Relaxed structures from a DFT study of Nb on W's site at the ⟨100⟩ edge dislocation in W (Im-3m)

They can include metastable forms and reference structures, such as a clean host or a free molecule. Learned potentials proposed many of the starting structures, and made any amorphous part.

The defect in the dipole's cell (NbW587), relaxed in PBEsol with the first 380 atoms held:
588
Lattice="33.445 0 0 0.0809 31.2054 2.2307 0 0 8.9226" pbc="T T T"
W 2.45 0.112 2.232
W 15.821 0.064 2.232
W 5.795 0.27 2.232
W 12.425 0.322 2.232
W 9.115 0.389 2.233
W 17.658 2.068 2.232
W 0.664 2.185 2.232
W 3.999 2.333 2.232
W 14.274 2.309 2.232
W 7.396 2.539 2.232
W 10.779 2.627 2.232
W 22.636 4.068 2.231
W 25.859 4.076 2.231
W 19.402 4.161 2.232
W 29.096 4.163 2.231
W 16.137 4.323 2.232
W 32.348 4.284 2.231
W 2.171 4.414 2.232
W 12.809 4.541 2.233
W 5.481 4.56 2.232
W 8.957 4.834 2.232
W 21.084 6.326 2.231
W 24.266 6.288 2.231
W 27.449 6.329 2.231
W 17.896 6.437 2.232
W 30.641 6.422 2.231
W 0.392 6.541 2.232
W 14.69 6.59 2.232
W 3.595 6.667 2.232
W 11.393 6.681 2.233
W 6.807 6.814 2.232
W 22.718 8.534 2.231
W 25.854 8.534 2.232
W 19.59 8.608 2.232
W 28.993 8.598 2.231
W 16.487 8.743 2.232
W 32.126 8.707 2.232
W 1.792 8.837 2.232
W 13.454 8.913 2.232
W 4.85 8.987 2.232
W 7.802 9.185 2.233
W 10.563 9.183 2.232
W 21.205 10.814 2.231
W 24.3 10.77 2.231
W 27.401 10.803 2.231
W 18.135 10.932 2.232
W 30.495 10.9 2.231
W 0.12 11.032 2.232
W 15.109 11.109 2.232
W 3.159 11.185 2.232
W 12.132 11.34 2.232
W 6.156 11.366 2.233
W 9.147 11.52 2.232
W 22.769 13.034 2.231
W 25.846 13.027 2.231
W 19.71 13.134 2.232
W 28.918 13.105 2.231
W 31.969 13.237 2.232
W 16.683 13.304 2.232
W 1.557 13.392 2.232
W 13.679 13.516 2.232
W 4.576 13.559 2.232
W 7.603 13.698 2.233
W 10.657 13.694 2.232
W 33.437 15.603 2.232
W 15.21 15.702 2.232
W 3.022 15.76 2.233
W 6.063 15.893 2.233
W 9.124 15.944 2.233
W 12.184 15.875 2.233
W 1.46 17.969 2.232
W 4.512 18.101 2.233
W 13.72 18.072 2.232
W 7.584 18.179 2.233
W 10.661 18.172 2.233
W 2.935 20.306 2.233
W 6.028 20.403 2.233
W 9.13 20.437 2.233
W 12.224 20.392 2.233
W 4.436 22.608 2.233
W 13.839 22.598 2.232
W 7.576 22.673 2.232
W 10.712 22.672 2.233
W 2.789 24.784 2.233
W 5.981 24.877 2.233
W 9.164 24.918 2.233
W 12.345 24.88 2.233
W 4.334 27.044 2.233
W 14.027 27.045 2.232
W 7.571 27.131 2.233
W 10.794 27.138 2.233
W 2.628 29.161 2.232
W 5.926 29.295 2.233
W 12.462 29.318 2.232
W 9.198 29.371 2.233
W 0.782 0.036 4.463
W 4.119 0.189 4.463
W 14.101 0.205 4.463
W 7.46 0.346 4.463
W 10.766 0.388 4.463
W 32.454 2.115 4.462
W 15.971 2.182 4.463
W 2.324 2.257 4.463
W 5.684 2.424 4.463
W 12.457 2.529 4.462
W 9.075 2.605 4.463
W 21.022 4.102 4.462
W 24.245 4.059 4.462
W 27.475 4.113 4.462
W 17.77 4.238 4.462
W 30.719 4.221 4.462
W 0.532 4.348 4.462
W 14.488 4.428 4.463
W 3.808 4.481 4.462
W 7.179 4.674 4.463
W 10.594 4.912 4.462
W 22.674 6.297 4.462
W 25.855 6.3 4.462
W 19.489 6.374 4.462
W 29.042 6.37 4.462
W 16.29 6.512 4.463
W 32.237 6.48 4.462
W 1.988 6.603 4.462
W 5.187 6.731 4.463
W 13.061 6.655 4.463
W 8.479 6.904 4.462
W 24.284 8.525 4.462
W 21.151 8.563 4.462
W 27.423 8.559 4.462
W 30.56 8.65 4.462
W 18.032 8.67 4.462
W 0.24 8.77 4.463
W 14.951 8.826 4.463
W 3.329 8.908 4.463
W 11.968 9.009 4.462
W 6.335 9.067 4.464
W 9.197 9.36 4.463
W 22.75 10.782 4.462
W 25.85 10.777 4.462
W 28.95 10.845 4.462
W 19.666 10.865 4.462
W 16.614 11.014 4.463
W 32.033 10.962 4.462
W 1.644 11.107 4.463
W 13.614 11.212 4.463
W 4.661 11.273 4.463
W 7.637 11.475 4.463
W 10.658 11.481 4.463
W 24.307 13.019 4.462
W 21.236 13.073 4.462
W 27.384 13.057 4.462
W 18.192 13.211 4.462
W 30.446 13.166 4.462
W 0.043 13.313 4.463
W 15.179 13.408 4.463
W 3.068 13.475 4.463
W 6.085 13.639 4.463
W 12.176 13.619 4.463
W 9.13 13.722 4.463
W 31.923 15.524 4.463
W 16.715 15.603 4.463
W 1.507 15.683 4.463
W 4.54 15.831 4.463
W 13.7 15.797 4.463
W 7.59 15.933 4.464
W 10.656 15.926 4.463
W 2.984 18.04 4.463
W 15.238 17.995 4.463
W 12.194 18.133 4.463
W 6.046 18.15 4.464
W 9.123 18.187 4.464
W 13.764 20.341 4.463
W 4.48 20.361 4.463
W 7.579 20.429 4.463
W 10.68 20.424 4.464
W 2.869 22.557 4.463
W 6.007 22.647 4.463
W 12.279 22.643 4.463
W 9.146 22.681 4.463
W 4.387 24.836 4.464
W 7.574 24.906 4.463
W 10.756 24.91 4.463
W 2.711 26.986 4.463
W 5.955 27.093 4.463
W 9.185 27.148 4.463
W 12.408 27.104 4.463
W 4.28 29.231 4.463
W 14.113 29.237 4.463
W 7.566 29.345 4.463
W 10.829 29.363 4.463
W 2.45 0.112 6.693
W 15.821 0.064 6.694
W 5.795 0.27 6.694
W 12.425 0.322 6.694
W 9.115 0.389 6.694
W 17.658 2.068 6.693
W 0.664 2.185 6.693
W 3.999 2.333 6.693
W 14.274 2.309 6.694
W 7.396 2.539 6.694
W 10.779 2.627 6.694
W 22.636 4.068 6.693
W 25.859 4.076 6.693
W 19.402 4.161 6.693
W 29.096 4.163 6.693
W 16.137 4.323 6.693
W 32.348 4.284 6.693
W 2.171 4.414 6.693
W 12.809 4.541 6.694
W 5.481 4.56 6.694
W 8.957 4.834 6.694
W 21.084 6.326 6.693
W 24.266 6.288 6.693
W 27.449 6.329 6.693
W 17.896 6.437 6.693
W 30.641 6.422 6.693
W 0.392 6.541 6.693
W 14.69 6.59 6.693
W 3.595 6.667 6.693
W 11.393 6.681 6.694
W 6.807 6.814 6.693
W 22.718 8.534 6.693
W 25.854 8.534 6.693
W 19.59 8.608 6.693
W 28.993 8.598 6.693
W 16.487 8.743 6.693
W 32.126 8.707 6.693
W 1.792 8.837 6.693
W 13.454 8.913 6.693
W 4.85 8.987 6.694
W 7.802 9.185 6.694
W 10.563 9.183 6.694
W 21.205 10.814 6.693
W 24.3 10.77 6.692
W 27.401 10.803 6.693
W 18.135 10.932 6.693
W 30.495 10.9 6.693
W 0.12 11.032 6.693
W 15.109 11.109 6.693
W 3.159 11.185 6.693
W 12.132 11.34 6.693
W 6.156 11.366 6.694
W 9.147 11.52 6.694
W 22.769 13.034 6.693
W 25.846 13.027 6.693
W 19.71 13.134 6.693
W 28.918 13.105 6.693
W 31.969 13.237 6.693
W 16.683 13.304 6.693
W 1.557 13.392 6.693
W 13.679 13.516 6.694
W 4.576 13.559 6.694
W 7.603 13.698 6.694
W 10.657 13.694 6.694
W 33.437 15.603 6.694
W 15.21 15.702 6.693
W 3.022 15.76 6.694
W 6.063 15.893 6.694
W 9.124 15.944 6.694
W 12.184 15.875 6.694
W 1.46 17.969 6.694
W 4.512 18.101 6.694
W 13.72 18.072 6.694
W 7.584 18.179 6.694
W 10.661 18.172 6.694
W 2.935 20.306 6.694
W 6.028 20.403 6.694
W 9.13 20.437 6.694
W 12.224 20.392 6.694
W 4.436 22.608 6.694
W 13.839 22.598 6.694
W 7.576 22.673 6.694
W 10.712 22.672 6.694
W 2.789 24.784 6.694
W 5.981 24.877 6.694
W 9.164 24.918 6.694
W 12.345 24.88 6.694
W 4.334 27.044 6.694
W 14.027 27.045 6.694
W 7.571 27.131 6.694
W 10.794 27.138 6.694
W 2.628 29.161 6.694
W 5.926 29.295 6.694
W 12.462 29.318 6.694
W 9.198 29.371 6.694
W 0.782 0.036 8.924
W 4.119 0.189 8.924
W 14.101 0.205 8.925
W 7.46 0.346 8.925
W 10.766 0.388 8.925
W 32.454 2.115 8.924
W 15.971 2.182 8.924
W 2.324 2.257 8.924
W 5.684 2.424 8.925
W 12.457 2.529 8.924
W 9.075 2.605 8.925
W 21.022 4.102 8.924
W 24.245 4.059 8.924
W 27.475 4.113 8.924
W 17.77 4.238 8.924
W 30.719 4.221 8.924
W 0.532 4.348 8.924
W 14.488 4.428 8.925
W 3.808 4.481 8.924
W 7.179 4.674 8.924
W 10.594 4.912 8.924
W 22.674 6.297 8.924
W 25.855 6.3 8.924
W 19.489 6.374 8.924
W 29.042 6.37 8.923
W 16.29 6.512 8.924
W 32.237 6.48 8.924
W 1.988 6.603 8.924
W 5.187 6.731 8.925
W 13.061 6.655 8.925
W 8.479 6.904 8.924
W 24.284 8.525 8.924
W 21.151 8.563 8.924
W 27.423 8.559 8.924
W 30.56 8.65 8.924
W 18.032 8.67 8.924
W 0.24 8.77 8.924
W 14.951 8.826 8.924
W 3.329 8.908 8.924
W 11.968 9.009 8.924
W 6.335 9.067 8.925
W 9.196 9.36 8.925
W 22.75 10.782 8.924
W 25.85 10.777 8.924
W 28.95 10.845 8.924
W 19.666 10.865 8.924
W 16.614 11.014 8.925
W 32.033 10.962 8.924
W 1.644 11.107 8.925
W 13.614 11.212 8.924
W 4.661 11.273 8.925
W 7.637 11.475 8.925
W 10.658 11.481 8.925
W 24.307 13.019 8.924
W 21.236 13.073 8.924
W 27.384 13.057 8.924
W 18.192 13.211 8.924
W 30.446 13.166 8.924
W 0.043 13.313 8.925
W 15.179 13.408 8.924
W 3.068 13.475 8.924
W 6.085 13.639 8.925
W 12.176 13.619 8.925
W 9.13 13.722 8.925
W 31.923 15.524 8.924
W 16.715 15.603 8.924
W 1.507 15.683 8.924
W 4.54 15.831 8.924
W 13.7 15.797 8.924
W 7.59 15.933 8.924
W 10.656 15.926 8.924
W 2.984 18.04 8.924
W 15.238 17.995 8.924
W 12.194 18.133 8.924
W 6.046 18.15 8.924
W 9.123 18.187 8.924
W 13.764 20.341 8.924
W 4.48 20.361 8.924
W 7.579 20.429 8.924
W 10.68 20.424 8.924
W 2.869 22.557 8.924
W 6.007 22.647 8.924
W 12.279 22.643 8.924
W 9.146 22.681 8.924
W 4.387 24.836 8.924
W 7.574 24.906 8.924
W 10.756 24.91 8.924
W 2.711 26.986 8.924
W 5.955 27.093 8.924
W 9.185 27.148 8.924
W 12.408 27.104 8.924
W 4.28 29.231 8.924
W 14.113 29.237 8.924
W 7.566 29.345 8.924
W 10.829 29.363 8.924
W 24.234 1.84 2.231
W 20.966 1.898 2.232
W 27.504 1.909 2.231
W 30.799 2.043 2.232
W 21.245 15.329 2.232
W 24.307 15.26 2.231
W 27.369 15.311 2.232
W 30.409 15.446 2.232
W 18.22 15.504 2.232
W 22.774 17.508 2.232
W 25.83 17.503 2.232
W 28.856 17.646 2.232
W 19.751 17.688 2.232
W 31.874 17.815 2.232
W 16.747 17.902 2.232
W 24.288 19.674 2.236
W 27.278 19.835 2.232
W 21.301 19.86 2.232
W 30.273 20.022 2.232
W 18.322 20.095 2.232
W 33.31 20.176 2.232
W 15.295 20.275 2.232
W 22.88 22.015 2.229
W 25.637 22.02 2.232
W 28.581 22.219 2.231
W 19.983 22.287 2.231
W 31.637 22.371 2.232
W 1.303 22.5 2.232
W 16.945 22.464 2.232
W 22.013 24.475 2.245
W 29.832 24.541 2.229
W 18.746 24.616 2.231
W 33.036 24.668 2.233
W 15.536 24.771 2.232
W 24.333 26.373 2.233
W 27.935 26.644 2.233
W 20.654 26.658 2.238
W 31.25 26.793 2.231
W 1.08 26.923 2.232
W 17.306 26.883 2.232
W 22.624 28.628 2.239
W 25.999 28.651 2.231
W 19.17 28.9 2.232
W 29.419 28.869 2.231
W 32.761 29.021 2.232
W 15.775 29.137 2.232
W 24.31 30.826 2.23
W 20.994 30.909 2.232
W 27.625 30.928 2.231
W 17.607 31.143 2.232
W 30.974 31.092 2.232
W 26.618 24.397 2.251
W 22.602 1.853 4.463
W 25.865 1.86 4.462
W 19.314 1.976 4.462
W 29.147 1.973 4.463
W 22.773 15.278 4.462
W 25.841 15.27 4.462
W 19.729 15.408 4.462
W 28.891 15.373 4.462
W 24.301 17.478 4.462
W 21.255 17.584 4.462
W 27.347 17.564 4.462
W 30.364 17.732 4.462
W 18.251 17.797 4.462
W 33.387 17.895 4.462
W 22.776 19.721 4.462
W 25.798 19.726 4.462
W 28.773 19.932 4.462
W 19.817 19.989 4.463
W 31.787 20.101 4.462
W 1.396 20.245 4.463
W 16.816 20.193 4.462
W 24.242 21.845 4.462
W 27.097 22.133 4.462
W 21.469 22.18 4.463
W 30.099 22.301 4.462
W 18.481 22.376 4.462
W 33.188 22.439 4.463
W 15.399 22.538 4.463
W 24.921 24.321 4.463
W 20.366 24.53 4.462
W 28.227 24.475 4.462
W 31.433 24.605 4.463
W 1.19 24.728 4.463
W 17.145 24.695 4.463
W 13.942 24.834 4.463
W 22.694 26.383 4.463
W 26.22 26.539 4.462
W 29.609 26.725 4.463
W 18.969 26.778 4.462
W 32.893 26.859 4.463
W 15.667 26.969 4.463
W 24.324 28.61 4.462
W 20.945 28.718 4.462
W 27.73 28.778 4.462
W 31.097 28.948 4.462
W 17.467 29.024 4.462
W 0.973 29.091 4.463
W 22.656 30.846 4.462
W 25.963 30.857 4.462
W 19.319 31.014 4.462
W 29.303 31.013 4.463
W 32.644 31.169 4.462
W 24.235 1.84 6.693
W 20.965 1.899 6.693
W 27.503 1.909 6.693
W 30.799 2.042 6.693
W 21.245 15.329 6.692
W 24.307 15.259 6.693
W 27.369 15.311 6.692
W 30.409 15.446 6.693
W 18.22 15.503 6.693
W 22.774 17.508 6.692
W 25.83 17.503 6.692
W 28.856 17.646 6.693
W 19.751 17.688 6.692
W 31.873 17.815 6.693
W 16.747 17.902 6.693
W 24.288 19.674 6.688
W 27.278 19.836 6.691
W 21.301 19.86 6.693
W 30.273 20.022 6.693
W 18.322 20.095 6.693
W 33.31 20.176 6.693
W 15.295 20.275 6.693
W 22.88 22.015 6.696
W 25.637 22.02 6.692
W 28.581 22.22 6.694
W 19.983 22.287 6.694
W 31.637 22.371 6.694
W 1.303 22.5 6.693
W 16.945 22.464 6.694
W 26.619 24.397 6.673
W 22.013 24.474 6.678
W 29.832 24.541 6.696
W 18.746 24.616 6.694
W 33.036 24.668 6.693
W 15.537 24.771 6.693
W 24.333 26.374 6.69
W 27.935 26.644 6.691
W 20.654 26.658 6.686
W 31.25 26.793 6.694
W 1.08 26.923 6.693
W 17.306 26.883 6.693
W 22.624 28.628 6.685
W 25.999 28.652 6.693
W 19.17 28.9 6.693
W 29.419 28.869 6.694
W 32.761 29.021 6.693
W 15.775 29.137 6.694
W 24.31 30.826 6.693
W 20.994 30.909 6.692
W 27.625 30.928 6.694
W 17.607 31.143 6.693
W 30.974 31.092 6.693
W 22.602 1.852 8.923
W 25.865 1.86 8.923
W 19.314 1.976 8.924
W 29.147 1.972 8.924
W 22.773 15.276 8.923
W 25.841 15.269 8.923
W 19.729 15.407 8.924
W 28.892 15.373 8.923
W 24.302 17.476 8.923
W 21.254 17.58 8.923
W 27.348 17.562 8.923
W 30.364 17.732 8.924
W 18.251 17.797 8.924
W 33.388 17.895 8.924
W 22.774 19.712 8.924
W 25.804 19.712 8.923
W 28.772 19.934 8.923
W 19.818 19.99 8.924
W 31.786 20.102 8.924
W 1.397 20.245 8.924
W 16.816 20.193 8.924
W 24.243 21.788 8.923
W 27.094 22.134 8.923
W 21.477 22.187 8.924
W 30.1 22.3 8.924
W 18.484 22.377 8.924
W 33.188 22.439 8.924
W 15.4 22.539 8.924
Nb 24.804 24.287 8.923
W 20.377 24.532 8.924
W 28.218 24.477 8.923
W 31.434 24.605 8.924
W 1.19 24.728 8.924
W 17.148 24.696 8.924
W 13.943 24.834 8.924
W 22.596 26.439 8.924
W 26.213 26.52 8.923
W 29.609 26.724 8.924
W 18.976 26.777 8.924
W 32.893 26.859 8.924
W 15.667 26.969 8.924
W 24.317 28.602 8.923
W 20.938 28.727 8.924
W 27.72 28.767 8.923
W 31.096 28.948 8.924
W 17.468 29.024 8.924
W 0.973 29.091 8.924
W 22.657 30.843 8.923
W 25.961 30.854 8.923
W 19.317 31.016 8.924
W 29.3 31.011 8.924
W 32.643 31.169 8.924
